Relaxed structures from a DFT study of Hf(MeCp)2Me(OMe) adsorbed on bare Cu2O(111)

They can include metastable forms and reference structures, such as a clean host or a free molecule. Learned potentials proposed many of the starting structures, and made any amorphous part.

A slab (C14Cu64H20HfO33), relaxed in r2SCAN+rVV10 with the first 48 atoms held:
132
Lattice="11.9648 0 0 -5.9824 10.3618 0 0 0 33" pbc="T T F"
O 3.5 1.739 5
O 9.482 1.739 5
O 0.509 6.92 5
O 6.491 6.92 5
Cu -1.04 2.603 5.627
Cu 4.942 2.603 5.627
Cu -4.031 7.784 5.627
Cu 1.951 7.784 5.627
Cu 3.378 0.077 5.687
Cu 9.361 0.077 5.687
Cu 2.124 2.662 5.716
Cu 8.107 2.662 5.716
Cu 0.387 5.258 5.687
Cu 6.369 5.258 5.687
Cu -0.867 7.843 5.716
Cu 5.116 7.843 5.716
O 0.505 3.472 6.111
O 6.487 3.472 6.111
O -2.486 8.653 6.111
O 3.496 8.653 6.111
Cu -2.011 4.684 6.224
Cu 3.971 4.684 6.224
Cu -5.002 9.865 6.224
Cu 0.98 9.865 6.224
O -0.15 0.395 7.472
O 5.833 0.395 7.472
O -3.141 5.576 7.472
O 2.841 5.576 7.472
Cu 0.05 3.676 7.914
Cu 6.032 3.676 7.914
Cu -2.941 8.857 7.914
Cu 3.041 8.857 7.914
Cu 1.334 1.229 8.211
Cu 4.325 1.218 8.158
Cu 7.316 1.229 8.211
Cu 10.307 1.218 8.158
Cu -1.658 6.41 8.211
Cu 1.334 6.399 8.158
Cu 4.325 6.41 8.211
Cu 7.316 6.399 8.158
Cu 2.772 3.872 8.253
Cu 8.754 3.872 8.253
Cu -0.219 9.053 8.253
Cu 5.763 9.053 8.253
O 2.842 2.11 8.836
O 8.824 2.11 8.836
O -0.149 7.291 8.836
O 5.833 7.291 8.836
O 5.733 3.796 9.749
O -0.12 4.034 9.734
O -3.341 8.92 9.727
O 2.819 8.95 9.763
Cu 1.26 9.809 10.299
Cu -4.756 9.976 10.299
Cu 5.688 2.042 10.36
Cu -0.128 2.308 10.431
Cu -1.671 4.78 10.444
Cu -1.829 9.747 10.408
Cu 4.273 9.945 10.357
Cu 7.241 4.622 10.466
Cu 4.279 4.654 10.53
Cu 1.391 4.803 10.515
Cu -3.271 7.219 10.459
Cu 2.863 7.267 10.573
Cu 2.781 1.93 10.652
Cu 8.936 2.17 10.662
Cu 5.773 7.058 10.661
Cu -0.114 7.415 10.656
O 5.679 0.275 10.924
O -0.25 0.551 10.985
O 8.73 5.503 11.157
O 2.877 5.568 11.348
Cu 6.668 0.536 12.512
O 2.708 1.722 12.471
O 9.119 2.239 12.496
Cu -1.283 3.261 12.543
O 5.713 6.817 12.5
O -0.064 7.615 12.482
Cu 6.036 9.796 12.486
Cu 1.319 2.93 12.717
Cu 4.342 2.55 12.785
Cu 0.047 5.793 12.755
Cu 4.374 8.038 12.833
Cu -1.809 8.138 12.784
Cu 1.528 8.503 12.78
Cu -3.439 10.281 12.836
Cu 9.075 0.443 12.864
Cu 7.407 2.807 12.881
Cu 5.744 5.02 12.874
Cu -2.837 5.449 12.984
Cu 7.203 7.763 12.999
Cu 2.684 5.023 13.126
O 5.81 3.331 13.505
O 0.089 4.113 13.512
O 3.086 9.121 13.468
O -3.335 8.648 13.614
H -2.341 4.134 14.271
H -0.257 1.357 14.375
H -1.876 5.958 14.483
O 2.252 4.374 14.869
H 2.928 6.793 14.871
H 2.694 1.667 14.998
C -2.103 4.973 14.951
H 4.102 3.495 15.22
H -0.188 7.619 15.22
C -0.236 1.818 15.357
H 2.506 8.307 15.63
H 9.606 2.395 15.671
C 3.389 4.165 15.707
Hf 0.153 4.41 15.656
H -2.909 5.089 15.676
H 2.092 0.209 15.769
C 2.649 7.246 15.832
C 2.228 1.285 15.91
H 3.905 5.104 15.919
C -1.343 2.369 16.033
C 0.095 6.952 16.024
C 0.908 1.924 16.181
C 1.417 6.647 16.408
H 3.494 7.139 16.512
H 2.925 1.431 16.735
H 3.082 3.721 16.656
C -0.792 6.366 16.975
H -1.86 6.496 17
C -0.89 2.861 17.275
C 0.507 2.602 17.358
C 1.339 5.775 17.522
C -0.02 5.656 17.902
H -1.509 3.31 18.033
H 2.185 5.373 18.058
H 1.144 2.814 18.203
H -0.388 5.114 18.757

A slab (C14Cu64H20HfO33), relaxed in r2SCAN+rVV10 with the first 48 atoms held:
132
Lattice="11.9648 0 0 -5.9824 10.3618 0 0 0 33" pbc="T T F"
O 3.5 1.739 5
O 9.482 1.739 5
O 0.509 6.92 5
O 6.491 6.92 5
Cu -1.04 2.603 5.627
Cu 4.942 2.603 5.627
Cu -4.031 7.784 5.627
Cu 1.951 7.784 5.627
Cu 3.378 0.077 5.687
Cu 9.361 0.077 5.687
Cu 2.124 2.662 5.716
Cu 8.107 2.662 5.716
Cu 0.387 5.258 5.687
Cu 6.369 5.258 5.687
Cu -0.867 7.843 5.716
Cu 5.116 7.843 5.716
O 0.505 3.472 6.111
O 6.487 3.472 6.111
O -2.486 8.653 6.111
O 3.496 8.653 6.111
Cu -2.011 4.684 6.224
Cu 3.971 4.684 6.224
Cu -5.002 9.865 6.224
Cu 0.98 9.865 6.224
O -0.15 0.395 7.472
O 5.833 0.395 7.472
O -3.141 5.576 7.472
O 2.841 5.576 7.472
Cu 0.05 3.676 7.914
Cu 6.032 3.676 7.914
Cu -2.941 8.857 7.914
Cu 3.041 8.857 7.914
Cu 1.334 1.229 8.211
Cu 4.325 1.218 8.158
Cu 7.316 1.229 8.211
Cu 10.307 1.218 8.158
Cu -1.658 6.41 8.211
Cu 1.334 6.399 8.158
Cu 4.325 6.41 8.211
Cu 7.316 6.399 8.158
Cu 2.772 3.872 8.253
Cu 8.754 3.872 8.253
Cu -0.219 9.053 8.253
Cu 5.763 9.053 8.253
O 2.842 2.11 8.836
O 8.824 2.11 8.836
O -0.149 7.291 8.836
O 5.833 7.291 8.836
O -0.351 3.63 9.738
O 5.77 3.975 9.73
O -3.212 9.058 9.746
O 2.839 8.978 9.762
Cu 4.161 4.692 10.319
Cu 1.328 9.932 10.283
Cu 5.801 2.255 10.425
Cu 7.289 4.777 10.439
Cu 2.712 7.228 10.37
Cu -1.713 9.971 10.356
Cu 1.117 4.516 10.458
Cu -1.749 4.62 10.461
Cu -3.155 7.343 10.462
Cu -4.672 9.889 10.55
Cu 8.706 1.94 10.638
Cu -0.259 1.951 10.552
Cu 4.32 9.787 10.564
Cu 2.862 2.17 10.662
Cu -0.161 7.121 10.66
Cu 5.972 7.38 10.667
O 5.801 0.484 10.931
O 2.595 5.482 10.992
O -3.169 5.612 11.139
O 11.767 0.265 11.361
O 8.56 1.749 12.445
O 2.926 2.313 12.486
Cu 3.669 5.761 12.527
O -0.128 6.915 12.493
O 6.132 7.48 12.511
Cu 0.135 9.827 12.489
Cu 10.171 2.628 12.737
Cu 7.187 2.961 12.719
Cu -0.306 5.081 12.684
Cu 2.622 10.276 12.738
Cu 3.063 0.487 12.783
Cu 1.186 2.949 12.756
Cu 4.478 3.295 12.765
Cu 1.421 7.812 12.918
Cu -1.501 8.086 12.882
Cu 4.424 8.056 12.887
Cu -4.257 8.354 12.866
Cu -3.015 5.311 12.977
Cu 6.038 5.701 12.958
Cu 0.074 0.722 13.151
O 5.957 4.009 13.536
O 2.867 8.667 13.549
O -2.782 9.185 13.489
O -0.409 3.479 13.633
H 8.978 4.104 14.301
H 2.476 4.68 14.303
H -1.741 5.524 14.503
H 8.614 1.083 14.724
O 0.352 1.39 14.913
H 2.851 3.082 14.965
C -2.424 4.798 14.969
H 4.974 9.64 15.122
C 2.62 4.114 15.234
H 0.407 6.018 15.289
H -4.582 9.991 15.294
H 2.279 1.116 15.65
C 9.062 1.43 15.643
C 1.289 0.644 15.684
Hf -0.886 3.08 15.725
H 3.505 4.53 15.725
H 8.857 5.284 15.664
H 7.87 3.252 16.083
C 1.425 4.233 16.11
C 0.459 5.251 16.052
H 3.684 9.012 16.119
C 4.525 9.708 16.119
C 10.011 0.717 16.414
C 8.648 2.567 16.378
H 0.97 0.581 16.728
H 5.256 9.374 16.854
C 1.115 3.422 17.235
C -0.422 5.107 17.154
H -1.263 5.744 17.381
C 10.27 1.485 17.567
H 1.686 2.572 17.574
C 9.403 2.618 17.559
C 0.011 3.998 17.903
H 9.312 3.365 18.331
H 10.948 1.207 18.362
H -0.428 3.632 18.815

A slab (C14Cu64H20HfO33), relaxed in r2SCAN+rVV10 with the first 48 atoms held:
132
Lattice="11.9648 0 0 -5.9824 10.3618 0 0 0 33" pbc="T T F"
O 3.5 1.739 5
O 9.482 1.739 5
O 0.509 6.92 5
O 6.491 6.92 5
Cu -1.04 2.603 5.627
Cu 4.942 2.603 5.627
Cu -4.031 7.784 5.627
Cu 1.951 7.784 5.627
Cu 3.378 0.077 5.687
Cu 9.361 0.077 5.687
Cu 2.124 2.662 5.716
Cu 8.107 2.662 5.716
Cu 0.387 5.258 5.687
Cu 6.369 5.258 5.687
Cu -0.867 7.843 5.716
Cu 5.116 7.843 5.716
O 0.505 3.472 6.111
O 6.487 3.472 6.111
O -2.486 8.653 6.111
O 3.496 8.653 6.111
Cu -2.011 4.684 6.224
Cu 3.971 4.684 6.224
Cu -5.002 9.865 6.224
Cu 0.98 9.865 6.224
O -0.15 0.395 7.472
O 5.833 0.395 7.472
O -3.141 5.576 7.472
O 2.841 5.576 7.472
Cu 0.05 3.676 7.914
Cu 6.032 3.676 7.914
Cu -2.941 8.857 7.914
Cu 3.041 8.857 7.914
Cu 1.334 1.229 8.211
Cu 4.325 1.218 8.158
Cu 7.316 1.229 8.211
Cu 10.307 1.218 8.158
Cu -1.658 6.41 8.211
Cu 1.334 6.399 8.158
Cu 4.325 6.41 8.211
Cu 7.316 6.399 8.158
Cu 2.772 3.872 8.253
Cu 8.754 3.872 8.253
Cu -0.219 9.053 8.253
Cu 5.763 9.053 8.253
O 2.842 2.11 8.836
O 8.824 2.11 8.836
O -0.149 7.291 8.836
O 5.833 7.291 8.836
O 5.774 3.747 9.75
O -0.189 3.99 9.737
O -3.326 8.954 9.727
O 2.791 8.996 9.755
Cu 1.228 9.83 10.314
Cu -4.75 9.973 10.331
Cu 5.713 2.011 10.396
Cu 4.301 4.633 10.434
Cu 7.264 4.617 10.432
Cu -1.818 9.77 10.432
Cu 4.266 9.95 10.357
Cu -0.187 2.289 10.471
Cu -1.69 4.765 10.501
Cu 1.325 4.771 10.474
Cu -3.266 7.256 10.467
Cu 2.85 7.287 10.476
Cu 2.721 1.982 10.658
Cu 8.962 2.053 10.665
Cu 5.79 7.055 10.662
Cu -0.143 7.407 10.659
O 5.675 0.276 11.027
O -0.249 0.53 11.003
O 8.716 5.531 11.137
O 2.861 5.559 11.142
O 2.595 1.871 12.49
O 9.16 2.002 12.501
O 5.754 6.763 12.495
O -0.107 7.555 12.488
Cu 5.899 9.771 12.516
Cu 6.727 0.335 12.604
Cu -0.066 5.693 12.616
Cu -1.39 3.208 12.72
Cu -1.816 8.225 12.736
Cu 2.461 0.059 12.834
Cu 4.276 2.613 12.771
Cu 7.446 2.642 12.835
Cu 1.192 3.04 12.772
Cu 5.811 4.948 12.852
Cu 3.173 5.075 12.943
Cu 4.379 7.903 12.945
Cu 1.512 8.348 12.882
Cu 9.132 0.217 12.968
Cu 8.628 5.14 12.964
Cu 7.206 7.794 12.964
O 5.845 3.223 13.422
O -3.359 8.762 13.519
O 3.058 8.907 13.64
O -0.038 4.142 13.666
H 2.219 5.854 14.292
H 2.698 4.015 14.479
H -1.423 6.276 14.495
H 9.351 3.641 14.668
C 8.97 4.655 14.825
C 2.448 4.983 14.955
C -2.094 5.773 15.203
Hf 0.214 4.845 15.63
H -0.965 1.89 15.694
C 7.831 4.78 15.688
H 3.216 5.267 15.674
H 7.04 4.044 15.752
H -2.587 8.657 15.797
H 0.803 8.668 15.906
H 2.298 7.727 15.968
H 1.679 2.072 16.097
C -2.789 6.572 16.133
O 0.554 6.65 16.192
C -0.473 2.544 16.402
C 7.955 5.932 16.446
C 1.293 7.817 16.394
C 0.916 2.645 16.606
C -2.397 7.93 16.595
H -1.336 7.972 16.84
C -1.107 3.5 17.238
H 7.227 6.314 17.15
H 9.795 3.698 17.292
H 1.38 8.036 17.465
H -2.979 8.231 17.467
C 1.14 3.65 17.589
H 2.104 3.974 17.953
C -0.111 4.166 17.999
H -1.219 5.84 18.747
C -0.353 5.234 19.016
H 0.509 5.894 19.109
H -0.546 4.793 19.997

A slab (C14Cu64H20HfO33), relaxed in r2SCAN+rVV10 with the first 48 atoms held:
132
Lattice="11.9648 0 0 -5.9824 10.3618 0 0 0 33" pbc="T T F"
O 3.5 1.739 5
O 9.482 1.739 5
O 0.509 6.92 5
O 6.491 6.92 5
Cu -1.04 2.603 5.627
Cu 4.942 2.603 5.627
Cu -4.031 7.784 5.627
Cu 1.951 7.784 5.627
Cu 3.378 0.077 5.687
Cu 9.361 0.077 5.687
Cu 2.124 2.662 5.716
Cu 8.107 2.662 5.716
Cu 0.387 5.258 5.687
Cu 6.369 5.258 5.687
Cu -0.867 7.843 5.716
Cu 5.116 7.843 5.716
O 0.505 3.472 6.111
O 6.487 3.472 6.111
O -2.486 8.653 6.111
O 3.496 8.653 6.111
Cu -2.011 4.684 6.224
Cu 3.971 4.684 6.224
Cu -5.002 9.865 6.224
Cu 0.98 9.865 6.224
O -0.15 0.395 7.472
O 5.833 0.395 7.472
O -3.141 5.576 7.472
O 2.841 5.576 7.472
Cu 0.05 3.676 7.914
Cu 6.032 3.676 7.914
Cu -2.941 8.857 7.914
Cu 3.041 8.857 7.914
Cu 1.334 1.229 8.211
Cu 4.325 1.218 8.158
Cu 7.316 1.229 8.211
Cu 10.307 1.218 8.158
Cu -1.658 6.41 8.211
Cu 1.334 6.399 8.158
Cu 4.325 6.41 8.211
Cu 7.316 6.399 8.158
Cu 2.772 3.872 8.253
Cu 8.754 3.872 8.253
Cu -0.219 9.053 8.253
Cu 5.763 9.053 8.253
O 2.842 2.11 8.836
O 8.824 2.11 8.836
O -0.149 7.291 8.836
O 5.833 7.291 8.836
O -3.292 9.185 9.713
O -0.276 3.652 9.752
O 5.774 3.847 9.755
O 2.826 8.938 9.769
Cu -1.697 4.69 10.339
Cu 7.277 4.782 10.333
Cu 5.792 2.122 10.443
Cu 1.205 4.553 10.427
Cu 4.254 4.654 10.445
Cu 2.779 7.207 10.449
Cu -3.205 7.456 10.376
Cu 1.315 9.805 10.418
Cu -1.745 9.963 10.378
Cu 8.698 1.921 10.647
Cu -0.28 1.978 10.585
Cu -0.228 7.103 10.645
Cu 5.915 7.259 10.649
Cu 4.29 9.781 10.573
Cu -4.762 9.931 10.592
Cu 2.801 2.15 10.665
O -3.156 5.693 10.902
O 5.801 0.363 11.027
O 2.7 5.457 11.068
O 11.685 0.308 11.426
O 8.551 1.706 12.466
O 2.795 2.26 12.501
Cu 8.716 4.732 12.529
O -0.311 6.975 12.47
O 6.031 7.217 12.465
Cu 4.338 7.969 12.688
Cu -4.412 8.243 12.716
Cu 2.567 10.2 12.725
Cu 2.936 0.45 12.797
Cu 1.137 2.994 12.829
Cu -0.501 5.174 12.841
Cu 6.093 5.402 12.825
Cu 1.278 7.888 12.76
Cu -1.686 8.137 12.803
Cu -0.094 10.144 12.817
Cu 10.063 2.706 12.865
Cu 7.201 2.861 12.92
Cu 4.379 3.114 12.865
Cu 2.717 5.449 12.934
Cu 11.015 0.103 13.16
O -0.442 3.516 13.546
O -3.02 9.14 13.457
O 5.857 3.807 13.638
O 2.808 8.534 13.602
H 7.011 0.56 14.307
H 3.794 6.012 14.287
H 1.923 6.297 14.437
H 6.403 7.362 14.731
H -0.564 10.05 14.658
C 2.899 6.153 14.939
H -5.254 10.273 14.93
O 4.147 10.327 14.861
C 6.328 0.168 15.093
H -0.983 1.822 15.284
H 0.23 7.604 15.36
H 9.233 1.715 15.536
H 5.962 1.057 15.611
C 10.179 1.165 15.629
H 2.837 5.321 15.641
C 5.885 7.597 15.648
Hf 3.424 8.376 15.683
C 1.025 9.569 16.004
H -4.067 9.657 16.05
C -5.113 9.965 15.973
C 0.832 8.178 16.053
H 5.017 5.633 16.22
C 5.975 8.823 16.348
C 5.169 6.674 16.453
H 0.712 0.469 16.615
H 10.348 0.941 16.687
C 1.89 9.915 17.076
C 1.532 7.664 17.173
H 8.181 0.554 17.334
H 1.555 6.631 17.482
C 5.202 8.692 17.52
C 4.732 7.347 17.601
C 2.152 8.749 17.824
H 5.072 9.458 18.27
H 4.163 6.914 18.408
H 2.726 8.706 18.734

A slab (C14Cu64H20HfO33), relaxed in r2SCAN+rVV10 with the first 48 atoms held:
132
Lattice="11.9648 0 0 -5.9824 10.3618 0 0 0 33" pbc="T T F"
O 3.5 1.739 5
O 9.482 1.739 5
O 0.509 6.92 5
O 6.491 6.92 5
Cu -1.04 2.603 5.627
Cu 4.942 2.603 5.627
Cu -4.031 7.784 5.627
Cu 1.951 7.784 5.627
Cu 3.378 0.077 5.687
Cu 9.361 0.077 5.687
Cu 2.124 2.662 5.716
Cu 8.107 2.662 5.716
Cu 0.387 5.258 5.687
Cu 6.369 5.258 5.687
Cu -0.867 7.843 5.716
Cu 5.116 7.843 5.716
O 0.505 3.472 6.111
O 6.487 3.472 6.111
O -2.486 8.653 6.111
O 3.496 8.653 6.111
Cu -2.011 4.684 6.224
Cu 3.971 4.684 6.224
Cu -5.002 9.865 6.224
Cu 0.98 9.865 6.224
O -0.15 0.395 7.472
O 5.833 0.395 7.472
O -3.141 5.576 7.472
O 2.841 5.576 7.472
Cu 0.05 3.676 7.914
Cu 6.032 3.676 7.914
Cu -2.941 8.857 7.914
Cu 3.041 8.857 7.914
Cu 1.334 1.229 8.211
Cu 4.325 1.218 8.158
Cu 7.316 1.229 8.211
Cu 10.307 1.218 8.158
Cu -1.658 6.41 8.211
Cu 1.334 6.399 8.158
Cu 4.325 6.41 8.211
Cu 7.316 6.399 8.158
Cu 2.772 3.872 8.253
Cu 8.754 3.872 8.253
Cu -0.219 9.053 8.253
Cu 5.763 9.053 8.253
O 2.842 2.11 8.836
O 8.824 2.11 8.836
O -0.149 7.291 8.836
O 5.833 7.291 8.836
O -0.274 3.723 9.744
O 5.757 3.945 9.73
O -3.257 8.981 9.741
O 2.729 9.027 9.744
Cu -1.762 9.938 10.307
Cu 5.736 2.232 10.429
Cu 4.232 4.735 10.417
Cu 7.294 4.717 10.431
Cu -3.203 7.26 10.431
Cu 2.696 7.297 10.408
Cu 1.248 9.944 10.374
Cu 4.239 9.866 10.439
Cu -1.696 4.616 10.514
Cu 1.195 4.589 10.469
Cu -4.729 9.826 10.488
Cu -0.218 2.058 10.552
Cu 2.778 2.003 10.674
Cu 8.75 2.082 10.65
Cu -0.291 7.115 10.659
Cu 5.644 7.304 10.65
O 5.726 0.476 10.97
O 2.679 5.546 11.001
O -3.158 5.544 11.14
O 11.73 0.322 11.187
O 2.778 1.897 12.511
O 8.678 2.063 12.471
O -0.411 6.919 12.49
O 5.472 7.334 12.48
Cu -0.576 9.878 12.56
Cu 1.248 3.023 12.675
Cu 7.141 3.055 12.737
Cu -0.116 5.074 12.748
Cu 2.871 0.069 12.788
Cu 8.53 0.257 12.826
Cu 4.287 2.933 12.771
Cu 5.601 5.528 12.825
Cu 7.157 8.037 12.76
Cu 3.858 8.171 12.816
Cu 11.115 0.091 12.94
Cu 10.33 2.779 12.903
Cu 2.585 5.424 12.861
Cu 8.166 5.552 12.911
Cu -1.911 7.903 12.898
Cu 1.01 8.024 12.904
O 5.692 3.847 13.46
O -3.349 8.786 13.525
O 2.4 8.971 13.547
O -0.228 3.518 13.891
H 8.376 4.532 14.459
H 6.281 9.8 14.462
H 10.572 0.247 14.634
H -3.665 6.369 14.731
H 1.826 1.688 14.812
C 2.629 5.428 14.752
H -0.777 6.329 14.826
H 7.556 2.155 15.136
H 3.644 5.18 15.087
H 2.366 6.419 15.141
H 1.948 4.694 15.187
C 8.39 5.37 15.206
C 5.515 10.209 15.15
O 9.563 2.376 15.521
C 1.25 1.709 15.729
C -1.058 5.815 15.735
H 5.125 9.357 15.709
H 7.48 5.218 15.787
H 8.346 0.754 15.891
C 8.316 1.852 15.871
Hf -0.732 3.302 15.871
C 0.134 0.894 16.02
C -2.341 5.31 16.042
C 1.484 2.563 16.832
C -0.197 5.557 16.832
H 7.997 2.211 16.857
H 2.28 3.288 16.912
H 0.84 5.844 16.896
C -0.325 1.25 17.316
C -2.267 4.73 17.335
H 10.79 0.813 17.821
C 0.518 2.259 17.821
H 8.878 4.248 17.85
C -0.959 4.904 17.828
H 0.453 2.702 18.8
H -0.608 4.609 18.802

A slab (C14Cu64H20HfO33), relaxed in r2SCAN+rVV10 with the first 48 atoms held:
132
Lattice="11.9648 0 0 -5.9824 10.3618 0 0 0 33" pbc="T T F"
O 3.5 1.739 5
O 9.482 1.739 5
O 0.509 6.92 5
O 6.491 6.92 5
Cu -1.04 2.603 5.627
Cu 4.942 2.603 5.627
Cu -4.031 7.784 5.627
Cu 1.951 7.784 5.627
Cu 3.378 0.077 5.687
Cu 9.361 0.077 5.687
Cu 2.124 2.662 5.716
Cu 8.107 2.662 5.716
Cu 0.387 5.258 5.687
Cu 6.369 5.258 5.687
Cu -0.867 7.843 5.716
Cu 5.116 7.843 5.716
O 0.505 3.472 6.111
O 6.487 3.472 6.111
O -2.486 8.653 6.111
O 3.496 8.653 6.111
Cu -2.011 4.684 6.224
Cu 3.971 4.684 6.224
Cu -5.002 9.865 6.224
Cu 0.98 9.865 6.224
O -0.15 0.395 7.472
O 5.833 0.395 7.472
O -3.141 5.576 7.472
O 2.841 5.576 7.472
Cu 0.05 3.676 7.914
Cu 6.032 3.676 7.914
Cu -2.941 8.857 7.914
Cu 3.041 8.857 7.914
Cu 1.334 1.229 8.211
Cu 4.325 1.218 8.158
Cu 7.316 1.229 8.211
Cu 10.307 1.218 8.158
Cu -1.658 6.41 8.211
Cu 1.334 6.399 8.158
Cu 4.325 6.41 8.211
Cu 7.316 6.399 8.158
Cu 2.772 3.872 8.253
Cu 8.754 3.872 8.253
Cu -0.219 9.053 8.253
Cu 5.763 9.053 8.253
O 2.842 2.11 8.836
O 8.824 2.11 8.836
O -0.149 7.291 8.836
O 5.833 7.291 8.836
O -0.357 3.69 9.728
O -3.222 9.211 9.727
O 5.781 3.825 9.759
O 2.868 8.974 9.766
Cu 4.209 4.653 10.313
Cu -1.747 4.77 10.32
Cu 7.259 4.79 10.347
Cu 1.132 4.57 10.406
Cu 2.737 7.226 10.374
Cu 1.356 9.823 10.42
Cu -1.677 9.958 10.446
Cu 5.833 2.103 10.458
Cu -3.173 7.504 10.456
Cu -0.282 2.018 10.551
Cu 2.821 2.234 10.644
Cu 4.338 9.8 10.57
Cu -4.715 9.965 10.551
Cu 8.764 1.872 10.657
Cu -0.211 7.16 10.66
Cu 5.959 7.291 10.661
O 2.643 5.472 10.957
O -3.219 5.733 10.96
O 5.867 0.362 11.097
O 11.734 0.349 11.385
O 8.661 1.61 12.492
O 2.812 2.42 12.456
Cu 8.848 4.614 12.477
O -0.287 7.057 12.491
O 6.165 7.236 12.489
Cu 3.646 5.636 12.554
Cu 2.865 0.586 12.724
Cu 1.074 3.017 12.708
Cu -4.3 8.324 12.747
Cu -1.681 8.274 12.675
Cu 4.426 3.238 12.823
Cu -0.508 5.247 12.796
Cu 1.369 7.831 12.824
Cu 10.113 2.64 12.94
Cu 7.288 2.764 12.912
Cu 6.049 5.433 12.89
Cu 4.479 7.894 12.876
Cu 2.741 10.176 12.882
Cu 0.044 10.316 12.937
Cu 0.306 0.022 13.145
O -0.45 3.59 13.508
O 2.907 8.493 13.518
O 5.969 3.773 13.602
O -2.933 9.321 13.586
H 4.968 0.805 14.219
H -3.484 6.283 14.195
H -0.498 9.367 14.492
H 2.398 2.713 14.74
O -5.142 9.782 14.877
C -0.78 10.345 14.931
H 6.946 6.685 14.989
C 7.98 6.386 15.169
H -1.205 7.271 15.202
H -0.299 1.668 15.272
H 4.779 9.772 15.297
H 5.968 0.316 15.632
C 2.531 2.146 15.649
H 7.956 5.388 15.62
H 5.609 8.237 15.571
C 5.714 9.326 15.648
Hf -3.026 9.924 15.684
H 4.727 2.245 15.958
C -3.252 7.341 16.04
C -1.878 7.625 15.973
C 3.761 1.916 16.307
C 0.036 1.951 16.272
H -0.138 3.028 16.349
C 1.483 1.675 16.477
H 5.839 9.589 16.703
H -0.584 1.45 17.013
C -1.527 8.44 17.079
C -3.769 8.021 17.177
H -0.541 8.817 17.299
C 3.494 1.219 17.497
H 7.176 7.976 17.526
C 2.08 1.053 17.59
C -2.691 8.65 17.84
H 4.228 0.904 18.222
H 1.542 0.599 18.41
H -2.758 9.209 18.758

A slab (C14Cu64H20HfO33), relaxed in r2SCAN+rVV10 with the first 48 atoms held:
132
Lattice="11.9648 0 0 -5.9824 10.3618 0 0 0 33" pbc="T T F"
O 3.5 1.739 5
O 9.482 1.739 5
O 0.509 6.92 5
O 6.491 6.92 5
Cu -1.04 2.603 5.627
Cu 4.942 2.603 5.627
Cu -4.031 7.784 5.627
Cu 1.951 7.784 5.627
Cu 3.378 0.077 5.687
Cu 9.361 0.077 5.687
Cu 2.124 2.662 5.716
Cu 8.107 2.662 5.716
Cu 0.387 5.258 5.687
Cu 6.369 5.258 5.687
Cu -0.867 7.843 5.716
Cu 5.116 7.843 5.716
O 0.505 3.472 6.111
O 6.487 3.472 6.111
O -2.486 8.653 6.111
O 3.496 8.653 6.111
Cu -2.011 4.684 6.224
Cu 3.971 4.684 6.224
Cu -5.002 9.865 6.224
Cu 0.98 9.865 6.224
O -0.15 0.395 7.472
O 5.833 0.395 7.472
O -3.141 5.576 7.472
O 2.841 5.576 7.472
Cu 0.05 3.676 7.914
Cu 6.032 3.676 7.914
Cu -2.941 8.857 7.914
Cu 3.041 8.857 7.914
Cu 1.334 1.229 8.211
Cu 4.325 1.218 8.158
Cu 7.316 1.229 8.211
Cu 10.307 1.218 8.158
Cu -1.658 6.41 8.211
Cu 1.334 6.399 8.158
Cu 4.325 6.41 8.211
Cu 7.316 6.399 8.158
Cu 2.772 3.872 8.253
Cu 8.754 3.872 8.253
Cu -0.219 9.053 8.253
Cu 5.763 9.053 8.253
O 2.842 2.11 8.836
O 8.824 2.11 8.836
O -0.149 7.291 8.836
O 5.833 7.291 8.836
O 5.696 3.989 9.717
O -3.319 9.005 9.737
O 2.715 9.041 9.742
O -0.151 3.638 9.761
Cu 7.316 4.708 10.28
Cu -1.798 9.944 10.27
Cu 5.686 2.277 10.419
Cu -1.631 4.531 10.434
Cu -3.179 7.258 10.352
Cu 1.239 9.986 10.361
Cu -0.208 1.942 10.528
Cu 1.287 4.607 10.452
Cu 4.199 4.792 10.453
Cu 2.693 7.332 10.479
Cu -4.792 9.818 10.549
Cu 4.193 9.87 10.518
Cu 8.614 2.185 10.648
Cu 2.852 1.975 10.658
Cu -0.227 7.105 10.656
Cu 5.595 7.392 10.66
O 5.686 0.509 10.918
O -3.096 5.511 10.974
O 2.695 5.603 11.169
O 11.669 0.266 11.34
O 2.939 1.804 12.486
O 8.404 2.335 12.463
Cu 7.754 5.784 12.48
O -0.313 6.884 12.486
O 5.354 7.56 12.494
Cu -0.564 9.851 12.483
Cu -0.235 5.02 12.552
Cu 10.147 2.924 12.725
Cu 8.313 0.506 12.78
Cu 1.305 2.616 12.756
Cu 4.259 3.057 12.796
Cu 6.929 3.388 12.828
Cu 7.081 8.11 12.829
Cu -3.058 10.34 12.763
Cu -1.844 7.821 12.851
Cu 1.033 8.085 12.882
Cu 3.781 8.429 12.868
Cu 2.433 5.279 12.993
Cu 5.417 5.798 13
Cu 11.302 0.702 13.122
O -3.295 8.679 13.449
O -0.18 3.405 13.516
O 2.284 9.209 13.508
O 5.471 4.121 13.617
H -2.451 5.024 14.347
H 1.025 5.534 14.274
H 2.37 4.22 14.497
O 10.969 1.386 14.873
H -5.143 10.043 14.871
H 8.393 2.264 14.998
C 1.627 4.911 14.959
H 9.349 0.13 15.214
H 3.049 2.062 15.31
C -2.062 4.793 15.333
H -0.543 6.386 15.639
H -3.58 9.736 15.59
C 10.256 0.478 15.714
Hf 0.032 3.217 15.664
H 7.381 3.506 15.72
H 2.129 5.555 15.681
C -4.591 10.072 15.82
C 8.261 2.879 15.891
C -1.052 5.508 16.007
H 4.882 9.966 15.958
C 2.302 2.104 16.094
C 9.446 3.744 16.163
C 1.411 1.065 16.429
H -5.046 9.343 16.492
H 9.974 0.97 16.648
H 8.045 2.217 16.73
C 2.157 3.146 17.057
H 2.756 4.038 17.115
C -1.74 3.785 17.345
C -0.845 4.888 17.257
C 0.639 1.514 17.53
C 1.146 2.767 17.948
H -0.123 0.939 18.034
H -0.159 5.223 18.017
H 10.102 3.13 18.195
H 0.804 3.331 18.8
